Relaxed point defects in In3GaAs4 (P-43m)

Each is one defect in a periodic cell, named by the atoms that it adds and removes. Nearby atoms may have rearranged, and its site needn't be the most stable one. Unless it was free, the lattice is the bulk crystal's, which may come from another functional.

One interstitial Fe atom (As24FeGa6In18, charge +2, atomic moments summing to 3.7 μB), relaxed in r2SCAN+rVV10:
49
Lattice="-5.9729 -5.9729 5.9729 -5.9729 5.9729 5.9729 -5.9729 0 -11.9458" pbc="T T T"
As -7.404 -1.415 -10.495
As -7.439 1.394 -7.371
In -8.942 -2.998 -6.101
Ga -5.945 0.001 -5.974
In -8.984 2.993 -5.989
As -10.534 1.446 -4.563
As -10.464 -4.488 -4.502
As -7.45 -1.479 -4.497
As -4.557 1.402 -4.496
In -12.074 -3.001 -2.972
Fe -8.974 -3.013 -2.977
In -2.959 -0.007 -2.963
In -8.958 0.116 -2.996
In -11.946 2.991 -3.002
As -10.468 -1.47 -1.479
As -13.356 1.396 -1.48
As -16.492 -1.401 -1.424
As -4.521 -1.422 -1.415
As -7.382 1.441 -1.417
As -10.527 4.51 -1.412
Ga -11.973 0.009 0.016
Ga -5.971 -0.005 0.006
Ga -0.047 -0.009 -0.017
In -8.93 2.992 0.003
In -8.967 -3.008 0.108
As -13.362 -1.468 1.411
As -7.394 -1.425 1.438
As -10.475 1.403 1.4
As -4.559 1.443 1.431
As -7.399 4.567 1.424
In -11.939 -2.981 3.004
In -5.972 -2.987 2.984
In -14.93 -0.111 2.985
In -8.936 0.002 2.997
In -3.012 0.006 2.969
In -11.819 2.973 2.976
In -5.973 3.006 2.987
As -10.513 -1.412 4.524
As -4.554 -1.42 4.529
As -7.386 1.437 4.538
As -13.409 1.473 4.5
As -7.404 -4.509 4.555
In -8.99 -2.983 5.972
Ga -11.896 -0.009 5.999
Ga -5.977 -0.006 5.97
In -8.925 2.991 5.963
As -7.424 -1.428 7.387
As -10.507 1.469 7.39
In -8.986 -0.007 8.931

One interstitial Fe atom (As24FeGa6In18, charge +4, atomic moments summing to 3.7 μB), relaxed in r2SCAN+rVV10:
49
Lattice="-5.9729 -5.9729 5.9729 -5.9729 5.9729 5.9729 -5.9729 0 -11.9458" pbc="T T T"
As -7.367 1.412 -7.416
Ga -11.95 0.032 -5.958
In -8.952 -2.822 -5.944
Ga -5.96 0.035 -5.926
In -8.951 2.841 -5.942
As -13.344 -1.447 -4.567
As -10.475 -4.551 -4.541
As -7.36 -1.381 -4.482
As -10.539 1.41 -4.469
As -4.54 1.482 -4.534
In -3.023 0.023 -2.956
In -11.906 3.067 -3.007
In -5.952 -2.982 -2.945
In -11.966 -2.909 -2.908
In -8.918 0.031 -2.937
In -5.898 2.961 -2.886
As -10.454 -1.415 -1.405
As -4.555 -1.395 -1.401
As -13.397 1.424 -1.366
As -7.402 1.473 -1.383
As -16.446 -1.372 -1.346
As -10.537 4.528 -1.341
Fe -14.923 0.038 0.03
Ga -11.806 0.024 0.035
Ga -5.969 0.026 0.029
Ga -0.123 0.021 0.03
In -8.923 -2.965 0.052
In -8.926 3.003 0.064
As -13.405 -1.371 1.411
As -4.529 1.47 1.441
As -7.376 -1.396 1.465
As -1.479 -1.416 1.471
As -10.48 1.468 1.49
As -7.399 4.615 1.477
In -6.026 2.96 2.943
In -5.975 -2.984 3.003
In -8.909 0.023 3.019
In -3.015 0.033 3
In -14.928 -0.004 3.162
As -7.419 -4.507 4.545
As -4.574 -1.381 4.545
As -10.504 -1.358 4.561
As -13.348 1.471 4.593
As -7.389 1.485 4.594
In -8.977 -2.973 5.967
Ga -11.938 0.018 6.004
In -8.98 3.008 5.981
As -10.524 1.467 7.416
In -8.945 -0.004 8.85

One interstitial Fe atom (As24FeGa6In18, atomic moments summing to 2.1 μB), relaxed in r2SCAN+rVV10:
49
Lattice="-5.9729 -5.9729 5.9729 -5.9729 5.9729 5.9729 -5.9729 0 -11.9458" pbc="T T T"
As -10.5 -1.428 -7.387
As -7.391 1.425 -7.439
Ga -11.952 -0.013 -5.962
Ga -5.965 0.044 -5.971
In -8.988 2.92 -6.003
In -8.899 -2.898 -5.938
As -10.55 -4.582 -4.588
As -13.358 -1.479 -4.554
As -7.367 -1.365 -4.506
As -10.53 1.415 -4.525
As -4.547 1.468 -4.535
In -11.89 -2.974 -2.971
In -8.96 0.022 -2.955
In -3.017 -0.003 -2.999
In -11.895 3.068 -3.013
As -13.359 1.437 -1.538
As -10.512 -1.398 -1.393
As -4.546 -1.438 -1.432
As -7.397 1.441 -1.405
As -10.491 4.578 -1.413
In -8.952 -2.952 0.032
Ga -5.964 -0.006 0.007
Ga -0.053 -0.012 -0.034
In -8.939 3.01 0.007
Ga -11.925 0.068 0.059
Fe -14.383 0.496 0.449
As -13.377 -1.528 1.411
As -1.456 -1.439 1.408
As -4.544 1.428 1.431
As -7.402 4.559 1.442
As -7.373 -1.43 1.462
As -10.463 1.452 1.457
In -5.949 -2.997 3.012
In -14.867 0.032 3.046
In -8.921 0.005 3.004
In -2.989 -0.01 2.976
In -11.95 2.976 2.977
In -5.974 2.984 2.981
In -11.913 -2.975 3.053
As -7.432 -4.543 4.51
As -4.539 4.54 4.539
As -10.5 -1.393 4.566
As -7.387 1.436 4.558
As -13.352 1.468 4.595
In -8.965 -3.003 5.966
Ga -11.941 0.022 6.005
In -8.973 2.972 5.964
As -10.506 1.43 7.419
In -8.952 -0.042 8.917

One interstitial Fe atom (As24FeGa6In18, charge -2, atomic moments summing to 1.9 μB), loosely relaxed in r2SCAN+rVV10:
49
Lattice="-5.9729 -5.9729 5.9729 -5.9729 5.9729 5.9729 -5.9729 0 -11.9458" pbc="T T T"
In -8.966 -0.007 -8.934
As -7.376 1.499 -7.485
Ga -5.955 0.195 -5.959
In -8.988 2.938 -5.983
In -8.836 -2.732 -5.912
Ga -11.975 0.03 -5.937
As -10.396 -4.685 -4.712
As -13.324 -1.485 -4.538
As -7.3 -1.171 -4.477
As -10.536 1.438 -4.502
In -11.774 -3.078 -3.11
In -14.899 -0.066 -2.981
In -11.951 3.057 -3
In -3.138 -0.078 -2.901
In -8.944 0.092 -2.903
As -4.815 -1.605 -1.606
As -13.438 1.508 -1.526
As -10.485 -1.465 -1.448
As -7.35 1.499 -1.38
As -10.576 4.585 -1.367
In -8.858 -2.91 0.042
Ga -5.885 -0.033 -0.036
Ga -0.081 -0.03 -0.02
In -8.904 3.065 0.009
Ga -11.824 0.027 0.052
Fe -14.012 0.754 0.633
As -10.433 -4.446 1.436
As -1.512 -1.447 1.407
As -10.29 1.406 1.439
As -4.523 1.431 1.437
As -13.465 -1.511 1.48
As -7.313 -1.396 1.507
As -7.415 4.579 1.52
In -12.634 2.289 2.242
In -5.95 -3.048 3.017
In -11.902 -2.947 3.002
In -5.991 2.953 2.984
In -8.863 -0.001 3.08
In -14.867 0.01 3.17
As -7.472 -4.577 4.513
As -4.564 4.514 4.534
As -10.509 -1.389 4.595
As -4.586 -1.406 4.573
As -7.413 1.498 4.632
As -13.282 1.445 4.695
In -9.114 3.085 5.903
In -8.949 -2.988 5.975
Ga -11.923 0.008 6.106
As -10.446 1.414 7.45

One interstitial Fe atom (As24FeGa6In18, charge -4), loosely relaxed in r2SCAN+rVV10:
49
Lattice="-5.9729 -5.9729 5.9729 -5.9729 5.9729 5.9729 -5.9729 0 -11.9458" pbc="T T T"
As -7.428 1.457 -7.551
In -9.187 2.885 -6.198
Ga -5.933 0.136 -6.076
In -9.075 -2.864 -5.963
As -7.344 -1.279 -4.688
As -4.569 1.522 -4.553
As -10.635 1.426 -4.519
As -10.688 -4.582 -4.414
In -8.861 0.094 -3.103
In -11.892 -2.846 -2.969
In -3.154 -0.157 -3.036
In -12.048 2.976 -2.869
As -4.828 -1.709 -1.72
As -10.262 -1.469 -1.518
As -7.339 1.486 -1.485
As -13.292 1.233 -1.353
As -10.484 4.484 -1.385
As -15.862 -0.586 -0.593
Ga -5.879 -0.118 -0.17
Ga -11.653 -0.066 -0.057
In -8.842 -3.076 -0.001
Ga -0.222 0.052 0.111
In -8.846 2.973 0.07
Fe -14.531 0.767 0.727
As -13.367 -1.414 1.147
As -7.366 -1.439 1.412
As -4.68 1.385 1.379
As -10.398 1.407 1.462
As -7.286 4.425 1.615
In -12.832 2.181 2.142
In -11.997 -2.779 2.94
In -3.049 -0.014 2.87
In -5.997 -3.039 2.985
In -8.873 -0.012 3.032
In -14.902 -0.064 3.097
In -5.443 3.195 3.326
As -7.524 -4.637 4.435
As -4.634 -1.378 4.508
As -7.343 1.521 4.482
As -10.471 -1.416 4.592
As -13.267 1.3 4.664
In -9.112 2.969 5.795
In -9.018 -3.136 5.937
Ga -6.109 0.022 5.97
Ga -11.927 -0.08 6.136
As -7.47 -1.519 7.335
As -10.469 1.411 7.44
As -7.543 4.406 7.368
In -8.958 -0.104 8.947

One interstitial Fe atom (As24FeGa6In18, charge -3, atomic moments summing to 2.5 μB), loosely relaxed in r2SCAN+rVV10:
49
Lattice="-5.9729 -5.9729 5.9729 -5.9729 5.9729 5.9729 -5.9729 0 -11.9458" pbc="T T T"
In -8.96 0.005 -8.933
As -7.353 1.515 -7.514
Ga -5.964 0.189 -5.971
In -8.971 2.915 -5.984
In -8.851 -2.721 -5.91
Ga -11.982 0.014 -5.921
As -10.4 -4.734 -4.756
As -13.315 -1.511 -4.52
As -7.319 -1.154 -4.466
As -10.536 1.428 -4.497
In -11.69 -3.078 -3.118
In -14.892 -0.068 -2.989
In -11.958 3.039 -3
In -3.131 -0.084 -2.918
In -8.959 0.094 -2.88
As -4.8 -1.638 -1.643
As -13.456 1.513 -1.513
As -10.528 -1.418 -1.404
As -7.35 1.499 -1.375
As -10.586 4.56 -1.355
Ga -5.874 -0.06 -0.074
In -8.889 -2.887 0.038
In -8.889 3.072 0.027
Ga -11.82 0.116 0.109
Fe -14.049 0.761 0.666
As -10.443 -4.451 1.435
As -1.514 -1.453 1.408
As -4.516 1.406 1.406
As -13.481 -1.499 1.482
As -7.316 -1.385 1.493
As -10.278 1.489 1.525
As -7.387 4.581 1.522
In -12.676 2.308 2.268
In -5.956 -3.041 3.003
In -11.917 -2.945 2.991
In -5.969 2.927 2.961
In -8.852 0.009 3.088
In -14.893 0.007 3.186
As -7.468 -4.585 4.502
As -4.546 4.477 4.511
As -10.505 -1.394 4.585
As -4.593 -1.401 4.565
As -7.39 1.495 4.634
As -13.311 1.451 4.715
In -9.101 3.078 5.89
Ga -6.05 5.9 5.915
In -8.938 -2.985 5.967
Ga -11.912 0.016 6.095
As -10.439 1.42 7.445

One interstitial Fe atom (As24FeGa6In18, charge -1, atomic moments summing to 1.4 μB), loosely relaxed in r2SCAN+rVV10:
49
Lattice="-5.9729 -5.9729 5.9729 -5.9729 5.9729 5.9729 -5.9729 0 -11.9458" pbc="T T T"
In -8.958 0.012 -8.938
As -7.378 1.472 -7.435
In -8.927 -2.719 -5.985
In -8.975 2.971 -5.976
Ga -11.974 0.048 -5.937
Ga -5.964 0.116 -5.939
As -10.36 -4.641 -4.66
As -13.326 -1.459 -4.522
As -7.367 -1.262 -4.479
As -10.509 1.436 -4.506
In -11.822 -3.078 -3.083
In -14.907 -0.03 -2.974
In -11.945 3.047 -3.021
In -3.107 -0.075 -2.88
In -8.951 0.072 -2.888
As -4.793 -1.604 -1.607
As -10.505 -1.479 -1.456
As -13.444 1.545 -1.491
As -7.352 1.484 -1.38
As -10.588 4.539 -1.35
Ga -11.83 -0.014 0.019
Ga -5.883 -0.044 -0.046
In -8.889 3.063 0.022
In -8.904 -2.915 0.053
Fe -14.002 0.731 0.639
As -1.468 -1.406 1.409
As -10.3 1.362 1.398
As -4.521 1.429 1.426
As -10.453 -4.487 1.453
As -13.443 -1.489 1.512
As -7.341 -1.393 1.484
As -7.401 4.604 1.502
In -12.557 2.302 2.275
In -11.891 -2.961 3.02
In -5.979 -3.047 2.986
In -5.984 2.959 2.964
In -8.863 0.004 3.089
In -14.898 -0.04 3.203
As -7.446 -4.562 4.538
As -4.63 -1.376 4.522
As -4.55 4.517 4.523
As -10.497 -1.394 4.59
As -7.409 1.518 4.625
As -13.325 1.458 4.659
In -9.08 3.116 5.908
Ga -5.988 5.966 5.946
In -8.94 -2.975 5.992
Ga -11.908 0.027 6.06
As -10.442 1.441 7.429

One interstitial Fe atom (As24FeGa6In18, charge +1, atomic moments summing to 2.8 μB), loosely relaxed in r2SCAN+rVV10:
49
Lattice="-5.9729 -5.9729 5.9729 -5.9729 5.9729 5.9729 -5.9729 0 -11.9458" pbc="T T T"
As -7.387 1.418 -7.437
In -8.954 -2.844 -5.999
Ga -5.986 0.041 -5.95
In -8.963 2.923 -5.992
As -10.542 -4.57 -4.571
As -13.348 -1.471 -4.562
As -7.381 -1.403 -4.513
As -10.521 1.418 -4.533
As -4.544 1.457 -4.536
In -11.911 -2.96 -2.957
In -5.959 -2.98 -2.972
In -8.947 0.025 -2.975
In -3.008 -0.008 -3.001
In -11.884 3.06 -3.021
As -13.375 1.441 -1.538
As -16.444 -1.4 -1.406
As -10.476 -1.419 -1.416
As -4.543 -1.419 -1.422
As -7.397 1.443 -1.416
As -10.526 4.531 -1.355
In -8.939 -2.974 0.031
Ga -11.883 0.012 0.008
Ga -5.97 0.008 0.013
Ga -0.054 -0.008 -0.028
In -8.927 2.978 0.037
Fe -14.384 0.523 0.489
As -13.363 -1.522 1.445
As -7.381 -1.428 1.448
As -1.449 -1.439 1.416
As -4.544 1.448 1.434
As -10.499 1.437 1.456
As -7.39 4.551 1.451
In -5.968 -3.004 2.994
In -8.925 0.004 2.992
In -2.987 0.005 2.959
In -5.945 3.008 3.006
In -11.867 -2.987 3.077
In -14.932 -0.036 3.114
As -7.426 -4.547 4.515
As -4.568 -1.392 4.514
As -7.39 1.454 4.543
As -10.48 -1.386 4.577
As -13.364 1.452 4.562
In -8.955 -3.004 5.967
Ga -11.953 0.011 5.989
Ga -5.991 0.011 5.976
In -8.969 2.979 5.958
As -10.521 1.439 7.393
In -8.962 -0.03 8.875

One interstitial Fe atom (As24FeGa6In18, charge +3, atomic moments summing to 4.3 μB), relaxed in r2SCAN+rVV10:
49
Lattice="-5.9729 -5.9729 5.9729 -5.9729 5.9729 5.9729 -5.9729 0 -11.9458" pbc="T T T"
As -7.371 1.413 -7.413
Ga -11.943 0.037 -5.96
In -8.952 -2.824 -5.943
Ga -5.966 0.039 -5.922
In -8.951 2.865 -5.943
As -13.342 -1.45 -4.571
As -10.48 -4.556 -4.536
As -7.367 -1.393 -4.484
As -10.535 1.414 -4.472
As -4.539 1.477 -4.529
In -3.022 0.022 -2.954
In -11.905 3.072 -3.007
In -5.954 -2.969 -2.95
In -11.967 -2.903 -2.906
In -8.919 0.033 -2.944
As -16.45 -1.376 -1.359
As -10.45 -1.419 -1.405
As -4.553 -1.401 -1.401
As -13.393 1.418 -1.372
As -7.401 1.469 -1.39
As -10.538 4.524 -1.336
Fe -14.924 0.035 0.031
Ga -11.807 0.027 0.034
Ga -5.969 0.027 0.029
Ga -0.122 0.026 0.03
In -8.92 -2.964 0.056
In -8.921 3 0.065
As -13.398 -1.376 1.423
As -4.531 1.465 1.448
As -7.378 -1.403 1.464
As -1.48 -1.42 1.469
As -10.478 1.464 1.494
As -7.401 4.607 1.475
In -5.974 -2.969 3.009
In -8.909 0.021 3.018
In -3.015 0.032 3.004
In -6.019 2.974 2.954
In -11.88 -2.998 3.077
In -14.933 -0.001 3.165
As -7.421 -4.509 4.542
As -4.567 -1.391 4.548
As -10.502 -1.366 4.563
As -13.349 1.47 4.587
As -7.39 1.48 4.59
In -8.981 -2.975 5.968
Ga -11.939 0.02 6.003
In -8.983 3.01 5.976
As -10.526 1.469 7.419
In -8.942 0.001 8.845
